Relaxed surfaces of Nb3Si2 (P4/mbm)

Miller indices refer to the conventional cell with roughly a = 6.7 Å, c = 3.5 Å. A slab's termination, or an adsorbate's site, needn't be the most stable one. Unless it was free, the lattice is the bulk crystal's, which may come from another functional.

A (211) slab (48 Nb and 32 Si atoms), relaxed in RPBE:
80
Lattice="9.7919 0 0 -4.7018 14.4254 0 0 0 23.9844" pbc="T T F"
Nb 0.225 0.116 7.705
Si 6.811 6.631 8.126
Si -0.419 13.821 8.119
Si 3.092 2.976 8.181
Si 5.644 10.173 8.19
Nb -0.422 6.141 8.408
Nb 2.174 13.416 8.385
Si 7.914 1.448 8.491
Si 4.473 12.234 8.548
Nb 7.518 4.077 8.646
Si 0.72 8.619 8.613
Nb 0.236 11.26 8.595
Si 1.951 5.008 8.664
Nb 4.637 5.166 8.654
Nb -2.664 12.47 8.67
Nb 0.379 2.784 8.811
Nb 2.912 10.1 8.752
Nb 5.281 1.751 9.065
Nb -1.952 8.967 9.068
Nb 2.539 0.824 9.645
Nb 5.116 8.041 9.658
Nb 2.285 7.074 10.362
Nb 4.833 14.28 10.408
Si -1.565 11.061 10.546
Si 6.876 0.265 10.584
Si 5.706 3.834 10.568
Si -0.371 7.469 10.583
Nb 0.212 4.84 10.832
Nb 7.165 6.078 10.819
Nb 2.757 12.059 10.786
Nb -0.079 13.282 10.81
Nb 3.018 3.656 10.876
Nb 5.545 10.882 10.889
Si 4.495 5.885 11.132
Si 3.365 9.456 11.118
Si 0.829 2.251 11.208
Nb 7.913 2.63 11.241
Nb 0.641 9.847 11.211
Si -2.755 13.097 11.177
Nb 5.093 1.656 11.999
Nb -2.16 8.875 11.986
Nb 4.812 7.901 12.743
Nb 2.292 0.684 12.773
Si 2.105 8.279 12.776
Si 0.986 11.859 12.807
Si 9.36 1.075 12.866
Si 8.23 4.646 12.852
Nb -0.084 6.875 13.108
Nb 2.479 14.074 13.096
Nb 5.56 4.453 13.165
Nb 2.721 5.691 13.152
Nb -1.69 11.675 13.174
Nb 5.266 12.897 13.199
Si 3.304 3.062 13.401
Si 7.019 6.697 13.416
Si 5.849 10.266 13.401
Si -0.203 13.895 13.438
Nb 0.648 3.456 13.623
Nb 3.191 10.676 13.577
Nb 7.609 2.49 14.327
Nb 0.394 9.707 14.339
Nb 4.885 1.564 14.917
Nb -2.348 8.78 14.919
Nb 0.021 0.431 15.232
Nb 2.555 7.747 15.174
Nb -1.704 5.365 15.33
Si 0.982 5.523 15.32
Nb 5.207 6.454 15.338
Nb 0.896 12.487 15.315
Si 2.213 1.912 15.371
Si 3.551 12.722 15.436
Nb -2.005 13.696 15.389
Si 4.811 9.083 15.493
Nb 3.355 4.39 15.576
Nb 5.849 11.54 15.6
Si 7.081 0.357 15.795
Si -0.159 7.555 15.803
Si 5.914 3.899 15.859
Si -1.35 11.135 15.866
Nb 2.708 10.415 16.28

A (211) slab with O added as an adsorbate (48 Nb, 1 O and 32 Si atoms), relaxed in RPBE with the first 53 atoms held:
81
Lattice="9.7919 0 0 -4.7018 14.4254 0 0 0 23.9844" pbc="T T F"
Nb 0.225 0.116 6.455
Si 3.092 2.976 6.931
Si 6.811 6.631 6.876
Si 5.644 10.173 6.94
Si -0.419 13.821 6.869
Nb 2.174 13.416 7.135
Si 7.914 1.448 7.241
Nb -0.422 6.141 7.158
Nb 0.236 11.26 7.345
Si 4.473 12.234 7.298
Nb 7.518 4.077 7.396
Si 1.951 5.008 7.414
Nb 4.637 5.166 7.404
Si 0.72 8.619 7.363
Nb -2.664 12.47 7.42
Nb 2.912 10.1 7.502
Nb 0.379 2.784 7.561
Nb 5.281 1.751 7.815
Nb -1.952 8.967 7.818
Nb 2.539 0.824 8.395
Nb 5.116 8.041 8.408
Nb 2.285 7.074 9.112
Nb 4.833 14.28 9.158
Si 6.876 0.265 9.334
Si 5.706 3.834 9.318
Si -0.371 7.469 9.333
Si -1.565 11.061 9.296
Nb 2.757 12.059 9.536
Nb 3.018 3.656 9.626
Nb 0.212 4.84 9.582
Nb 7.165 6.078 9.569
Nb 5.545 10.882 9.639
Nb -0.079 13.282 9.56
Si 4.495 5.885 9.882
Si 3.365 9.456 9.868
Si -2.755 13.097 9.927
Si 0.829 2.251 9.958
Nb 7.913 2.63 9.991
Nb 0.641 9.847 9.961
Nb 5.093 1.656 10.749
Nb -2.16 8.875 10.736
Nb 2.292 0.684 11.523
Nb 4.812 7.901 11.493
Si 2.105 8.279 11.526
Si 9.36 1.075 11.616
Si 8.23 4.646 11.602
Si 0.986 11.859 11.557
Nb 2.479 14.074 11.846
Nb 5.56 4.453 11.915
Nb 2.721 5.691 11.902
Nb -0.084 6.875 11.858
Nb -1.69 11.675 11.924
Nb 5.266 12.897 11.949
Si 3.31 3.066 12.141
Si 7.018 6.7 12.163
Si 5.851 10.276 12.168
Si -0.202 13.902 12.182
Nb 3.192 10.656 12.322
Nb 0.638 3.439 12.388
Nb 7.6 2.502 13.074
Nb 0.394 9.703 13.086
Nb 4.903 1.561 13.658
Nb -2.361 8.782 13.665
Nb 2.552 7.74 13.923
Nb 0.016 0.325 14.037
Si 2.231 1.933 14.054
Nb -1.713 5.377 14.08
Si 0.976 5.523 14.07
Nb 5.207 6.453 14.089
Nb 0.849 12.494 14.055
Si 3.429 12.689 14.103
Si 4.809 9.074 14.238
Nb -1.986 13.702 14.164
Nb 3.351 4.394 14.32
Nb 5.771 11.619 14.42
Si 7.093 0.364 14.553
Si 5.91 3.901 14.613
Si -0.166 7.557 14.554
Si -1.347 11.103 14.587
Nb 2.738 10.409 15.042
O -3.627 13.455 15.349
